Relaxed structures: PbO2

In PbO2, one O atom in 16 was replaced by P, Cl or Se. All runs used one cell of 24 atoms, in which the atoms and the lattice relaxed.

P substituting for O in PbO2 (Pa-3), 1 in 16, relaxed in r2SCAN:
{"group": "R3", "cell": {"a": 7.931, "c": 18.444}, "sites": [["O", "3a", 0, 0, 0.1674], ["O", "3a", 0, 0, 0.3232], ["O", "3a", 0, 0, 0.7094], ["O", "9b", 0.0517, 0.2695, 0.4439], ["O", "9b", 0.0519, 0.2752, 0.9419], ["O", "9b", 0.1034, 0.703, 0.7186], ["O", "9b", 0.1287, 0.7224, 0.2291], ["P", "3a", 0, 0, 0.7945], ["Pb", "3a", 0, 0, 0.4984], ["Pb", "3a", 0, 0, 0.9992], ["Pb", "9b", 0.0203, 0.5059, 0.0009], ["Pb", "9b", 0.155, 0.8006, 0.8349]]}

P substituting for O in PbO2 (Pa-3), 1 in 16, relaxed in PBEsol:
{"group": "R3", "cell": {"a": 7.93, "c": 18.447}, "sites": [["O", "3a", 0, 0, 0.1679], ["O", "3a", 0, 0, 0.3257], ["O", "3a", 0, 0, 0.7084], ["O", "9b", 0.0521, 0.2753, 0.9418], ["O", "9b", 0.057, 0.2754, 0.4449], ["O", "9b", 0.1024, 0.7017, 0.7184], ["O", "9b", 0.1297, 0.7226, 0.2286], ["P", "3a", 0, 0, 0.794], ["Pb", "3a", 0, 0, 0.4971], ["Pb", "3a", 0, 0, 0.9989], ["Pb", "9b", 0.0193, 0.5049, 0.0008], ["Pb", "9b", 0.1532, 0.7989, 0.8347]]}

P substituting for O in PbO2 (Pa-3), 1 in 16, relaxed in r2SCAN+rVV10:
{"group": "R3", "cell": {"a": 7.892, "c": 18.381}, "sites": [["O", "3a", 0, 0, 0.1672], ["O", "3a", 0, 0, 0.323], ["O", "3a", 0, 0, 0.7088], ["O", "9b", 0.0491, 0.2694, 0.4442], ["O", "9b", 0.0498, 0.2738, 0.9417], ["O", "9b", 0.1023, 0.7025, 0.7185], ["O", "9b", 0.1281, 0.7212, 0.2292], ["P", "3a", 0, 0, 0.7945], ["Pb", "3a", 0, 0, 0.4984], ["Pb", "3a", 0, 0, 0.9992], ["Pb", "9b", 0.0192, 0.5043, 0.0011], ["Pb", "9b", 0.1548, 0.8007, 0.8349]]}

Cl substituting for O in PbO2 (Pa-3), 1 in 16, relaxed in r2SCAN:
{"group": "R3", "cell": {"a": 7.892, "c": 18.116}, "sites": [["Cl", "3a", 0, 0, 0.8107], ["O", "3a", 0, 0, 0.1429], ["O", "3a", 0, 0, 0.3209], ["O", "3a", 0, 0, 0.6419], ["O", "9b", 0.036, 0.2653, 0.9484], ["O", "9b", 0.0397, 0.2529, 0.4471], ["O", "9b", 0.1027, 0.7621, 0.2202], ["O", "9b", 0.114, 0.7387, 0.7253], ["Pb", "3a", 0, 0, 0.0088], ["Pb", "3a", 0, 0, 0.5155], ["Pb", "9b", 0.0069, 0.5104, 0.0045], ["Pb", "9b", 0.1481, 0.3705, 0.841]]}

Cl substituting for O in PbO2 (Pa-3), 1 in 16, relaxed in PBEsol:
{"group": "R3", "cell": {"a": 7.88, "c": 18.183}, "sites": [["Cl", "3a", 0, 0, 0.8102], ["O", "3a", 0, 0, 0.1411], ["O", "3a", 0, 0, 0.3205], ["O", "3a", 0, 0, 0.6417], ["O", "9b", 0.0363, 0.2645, 0.9488], ["O", "9b", 0.0396, 0.2523, 0.4473], ["O", "9b", 0.1054, 0.7659, 0.22], ["O", "9b", 0.1157, 0.744, 0.7249], ["Pb", "3a", 0, 0, 0.0095], ["Pb", "3a", 0, 0, 0.5155], ["Pb", "9b", 0.0061, 0.5082, 0.0048], ["Pb", "9b", 0.1476, 0.3703, 0.8414]]}

Cl substituting for O in PbO2 (Pa-3), 1 in 16, relaxed in r2SCAN+rVV10:
{"group": "R3", "cell": {"a": 7.852, "c": 18.084}, "sites": [["Cl", "3a", 0, 0, 0.8101], ["O", "3a", 0, 0, 0.143], ["O", "3a", 0, 0, 0.3197], ["O", "3a", 0, 0, 0.6424], ["O", "9b", 0.0342, 0.2642, 0.9484], ["O", "9b", 0.0383, 0.2518, 0.4468], ["O", "9b", 0.1023, 0.7604, 0.2202], ["O", "9b", 0.1139, 0.7387, 0.7255], ["Pb", "3a", 0, 0, 0.0092], ["Pb", "3a", 0, 0, 0.5156], ["Pb", "9b", 0.0064, 0.51, 0.0046], ["Pb", "9b", 0.1477, 0.3702, 0.8412]]}

Se substituting for O in PbO2 (Pa-3), 1 in 16, relaxed in r2SCAN:
{"group": "R3", "cell": {"a": 7.814, "c": 18.48}, "sites": [["O", "3a", 0, 0, 0.1453], ["O", "3a", 0, 0, 0.3177], ["O", "3a", 0, 0, 0.64], ["O", "9b", 0.0357, 0.2687, 0.9514], ["O", "9b", 0.0367, 0.2471, 0.4456], ["O", "9b", 0.1081, 0.7662, 0.2205], ["O", "9b", 0.1108, 0.7297, 0.7242], ["Pb", "3a", 0, 0, 0.0099], ["Pb", "3a", 0, 0, 0.5149], ["Pb", "9b", 0.0085, 0.5126, 0.0043], ["Pb", "9b", 0.1446, 0.3675, 0.8434], ["Se", "3a", 0, 0, 0.804]]}

Se substituting for O in PbO2 (Pa-3), 1 in 16, relaxed in PBEsol:
{"group": "R3", "cell": {"a": 7.796, "c": 18.605}, "sites": [["O", "3a", 0, 0, 0.1437], ["O", "3a", 0, 0, 0.3172], ["O", "3a", 0, 0, 0.6402], ["O", "9b", 0.0371, 0.2671, 0.9518], ["O", "9b", 0.0387, 0.2492, 0.4458], ["O", "9b", 0.1114, 0.7348, 0.7242], ["O", "9b", 0.1121, 0.7703, 0.2203], ["Pb", "3a", 0, 0, 0.0113], ["Pb", "3a", 0, 0, 0.5144], ["Pb", "9b", 0.0074, 0.5096, 0.0044], ["Pb", "9b", 0.1451, 0.3667, 0.8441], ["Se", "3a", 0, 0, 0.8014]]}

Se substituting for O in PbO2 (Pa-3), 1 in 16, relaxed in r2SCAN+rVV10:
{"group": "R3", "cell": {"a": 7.777, "c": 18.429}, "sites": [["O", "3a", 0, 0, 0.1454], ["O", "3a", 0, 0, 0.3166], ["O", "3a", 0, 0, 0.6404], ["O", "9b", 0.0341, 0.2677, 0.9514], ["O", "9b", 0.0343, 0.2455, 0.4451], ["O", "9b", 0.1077, 0.7646, 0.2206], ["O", "9b", 0.1109, 0.7299, 0.7246], ["Pb", "3a", 0, 0, 0.0101], ["Pb", "3a", 0, 0, 0.515], ["Pb", "9b", 0.008, 0.5124, 0.0045], ["Pb", "9b", 0.1441, 0.3672, 0.8435], ["Se", "3a", 0, 0, 0.8037]]}
